Relaxed structures: Im-3m W(110) on P213 RhSi(110)

9 cells of W(110) on 2 of RhSi(110), with [1-1-1] along [1-11]; the film is strained by −1.3% and −1.3% in the plane and +1.1% along its normal. The learned potential PET-MAD placed the film on the substrate, for up to three pairs of terminations. DFT then relaxed up to 6 Å on each side of the interface, with the rest of the substrate held and the rest of the film rigid, and the same atoms of each slab alone.

The interface (Rh32Si32W54), relaxed in r2SCAN+rVV10:
118
Lattice="4.6776 6.6151 0 -4.6776 6.6151 0 0 0 38.4" pbc="T T F"
Si -1.871 6.529 6.529
Si 2.807 6.529 6.529
Si 1.812 3.903 7.141
Rh 0.487 5.916 7.056
Si 1.812 10.518 7.141
Rh 0.487 12.531 7.056
Rh -0.572 3.37 7.743
Rh -0.572 9.985 7.743
Rh -2.83 8.264 7.926
Rh 1.847 8.264 7.926
Si -0.441 1.096 8.463
Si -0.441 7.711 8.463
Rh -1.908 5.67 8.748
Rh 2.77 5.67 8.748
Si 0.398 4.977 9.267
Si 0.398 11.592 9.267
Si -1.932 3.285 9.684
Si -1.932 9.9 9.684
Rh 0.469 2.641 10.305
Si -2.795 7.239 10.296
Si 1.883 7.239 10.296
Rh 0.469 9.256 10.305
Rh -0.461 6.609 10.954
Rh 4.216 6.609 10.954
Rh -2.802 4.952 11.327
Rh 1.875 4.952 11.327
Si -0.43 4.353 11.931
Rh -1.886 8.909 11.931
Rh 2.791 8.909 11.931
Si -0.43 10.968 11.931
Si 0.43 1.654 12.54
Si 0.43 8.269 12.54
Si -1.908 6.615 12.976
Si 2.769 6.615 12.976
Si -2.769 3.916 13.585
Si 1.908 3.916 13.585
Rh -4.225 5.975 13.585
Rh 0.453 5.975 13.585
Rh -0.466 3.32 14.193
Rh -0.476 9.933 14.19
Rh -2.796 8.27 14.588
Rh 1.883 8.259 14.563
Si -0.438 1.055 15.205
Si -0.445 7.66 15.206
Rh -1.898 5.622 15.276
Rh 2.785 5.607 15.28
Si 0.451 4.994 15.899
Si 0.445 11.613 15.853
Si -1.924 3.373 16.206
Si -1.933 9.966 16.273
Rh 0.473 9.312 16.727
Rh 0.446 2.704 16.777
Si 1.899 7.11 16.934
Si -2.738 7.199 16.975
Rh -0.448 6.579 17.558
Rh 4.211 6.568 17.555
Rh -2.843 4.963 18.033
Rh 1.827 4.972 18.121
Rh 2.801 8.934 18.378
Rh -1.779 8.934 18.454
Si -0.405 11.003 18.513
Si -0.52 4.357 18.609
Si 0.61 8.286 18.799
Si 0.445 1.639 18.852
W 2.242 7.027 20.63
W 0.162 12.888 20.619
W -1.927 5.586 20.67
W 1.212 10.03 20.661
W -1.475 10.73 20.747
W -0.881 2.668 20.837
W 0.664 4.857 20.793
W -0.433 7.761 20.873
W -2.963 8.505 20.885
W -0.388 1.148 22.984
W 1.185 3.39 23.037
W -1.429 4.114 22.991
W 2.749 5.599 22.978
W 0.157 6.309 23.015
W -2.47 7.021 23.016
W 1.7 8.52 22.963
W -0.888 9.266 23.02
W 0.65 11.457 22.95
W 2.224 7.053 25.249
W 1.184 9.99 25.246
W -0.902 2.637 25.251
W 0.663 4.847 25.256
W -1.943 5.577 25.254
W -0.377 7.787 25.26
W -2.979 8.517 25.258
W -1.411 10.731 25.257
W 0.141 12.927 25.253
W -0.378 1.17 27.51
W 1.181 3.375 27.51
W -1.417 4.11 27.51
W 2.741 5.58 27.51
W 0.142 6.315 27.51
W -2.457 7.05 27.51
W 1.701 8.52 27.51
W -0.898 9.255 27.51
W 0.662 11.46 27.51
W -0.896 2.638 29.759
W 0.663 4.843 29.759
W -1.936 5.578 29.759
W 2.222 7.048 29.759
W -0.377 7.783 29.759
W -2.975 8.518 29.759
W 1.183 9.988 29.759
W -1.416 10.723 29.759
W 0.143 12.928 29.759
W -0.378 1.166 31.937
W 1.181 3.372 31.937
W -1.417 4.106 31.937
W 2.74 5.577 31.937
W 0.142 6.311 31.937
W -2.457 7.046 31.937
W 1.701 8.517 31.937
W -0.898 9.252 31.937
W 0.661 11.457 31.937

The strained slab of Im-3m W(110) alone (W54), relaxed in r2SCAN+rVV10:
54
Lattice="4.6776 6.6151 0 -4.6776 6.6151 0 0 0 25.6" pbc="T T F"
W -0.904 2.64 7.226
W 0.655 4.845 7.226
W -1.943 5.58 7.226
W 2.215 7.05 7.226
W -0.384 7.785 7.226
W -2.983 8.52 7.226
W 1.175 9.99 7.226
W -1.424 10.725 7.226
W 0.136 12.93 7.226
W -0.385 1.17 9.409
W 1.175 3.375 9.409
W -1.424 4.11 9.409
W 2.734 5.58 9.409
W 0.135 6.315 9.409
W -2.463 7.05 9.409
W 1.694 8.52 9.409
W -0.904 9.255 9.409
W 0.655 11.46 9.409
W -0.904 2.641 11.677
W 0.655 4.846 11.677
W -1.944 5.581 11.677
W 2.214 7.051 11.677
W -0.385 7.786 11.677
W -2.983 8.521 11.677
W 1.175 9.991 11.677
W -1.424 10.726 11.677
W 0.135 12.931 11.677
W -0.385 1.171 13.931
W 1.175 3.376 13.931
W -1.424 4.111 13.931
W 2.734 5.581 13.931
W 0.135 6.316 13.931
W -2.464 7.051 13.931
W 1.694 8.521 13.931
W -0.904 9.256 13.931
W 0.655 11.461 13.931
W -0.903 2.639 16.179
W 0.656 4.844 16.179
W -1.943 5.579 16.179
W 2.215 7.049 16.179
W -0.383 7.784 16.179
W -2.982 8.519 16.179
W 1.176 9.989 16.179
W -1.423 10.724 16.179
W 0.136 12.929 16.179
W -0.385 1.168 18.358
W 1.174 3.373 18.358
W -1.424 4.108 18.358
W 2.734 5.578 18.358
W 0.135 6.313 18.358
W -2.464 7.048 18.358
W 1.694 8.518 18.358
W -0.905 9.253 18.358
W 0.655 11.458 18.358
